Relaxed crystal structures

TiGe2O6 (C2/c), relaxed in r2SCAN+U:
{"group": "C2/c", "cell": {"a": 9.967, "b": 8.893, "c": 5.556, "beta": 109.82}, "sites": [["Ti", "4e", 0, 0.1017, 0.25], ["Ge", "8f", 0.2046, 0.4137, 0.257], ["O", "8f", 0.1077, 0.0682, 0.6255], ["O", "8f", 0.1345, 0.5226, 0.4448], ["O", "8f", 0.1424, 0.2298, 0.2443]]}

Sr2Ti3O8 (C2/m), relaxed in r2SCAN+U:
{"group": "C2/m", "cell": {"a": 11.723, "b": 6.149, "c": 5.131, "beta": 110.1}, "sites": [["Sr", "4i", 0.2761, 0, 0.8323], ["Ti", "2a", 0, 0, 0], ["Ti", "4h", 0, 0.2649, 0.5], ["O", "4i", 0.0946, 0, 0.3998], ["O", "4i", 0.3988, 0, 0.5317], ["O", "8j", 0.0962, 0.2174, 0.8862]]}

Sr2Ti3O8 (Cmmm), relaxed in r2SCAN+U:
{"group": "Cmmm", "cell": {"a": 3.925, "b": 20.106, "c": 3.857}, "sites": [["Ti", "2a", 0, 0, 0], ["Ti", "4i", 0, 0.1938, 0], ["Sr", "4j", 0, 0.4014, 0.5], ["O", "2b", 0.5, 0, 0], ["O", "2d", 0, 0, 0.5], ["O", "4i", 0, 0.0976, 0], ["O", "4i", 0, 0.2954, 0], ["O", "4j", 0, 0.185, 0.5]]}

Sr2Ti3O8 (C2/m), relaxed in r2SCAN+U:
{"group": "C2/m", "cell": {"a": 19.937, "b": 3.908, "c": 3.948, "beta": 91.36}, "sites": [["Ti", "2a", 0, 0, 0], ["Ti", "4i", 0.1946, 0, 0.0632], ["Sr", "4i", 0.4018, 0, 0.4722], ["O", "2b", 0, 0.5, 0], ["O", "2c", 0, 0, 0.5], ["O", "4i", 0.0979, 0, 0.0026], ["O", "4i", 0.2957, 0, -0.0012], ["O", "4i", 0.1856, 0, 0.5059]]}
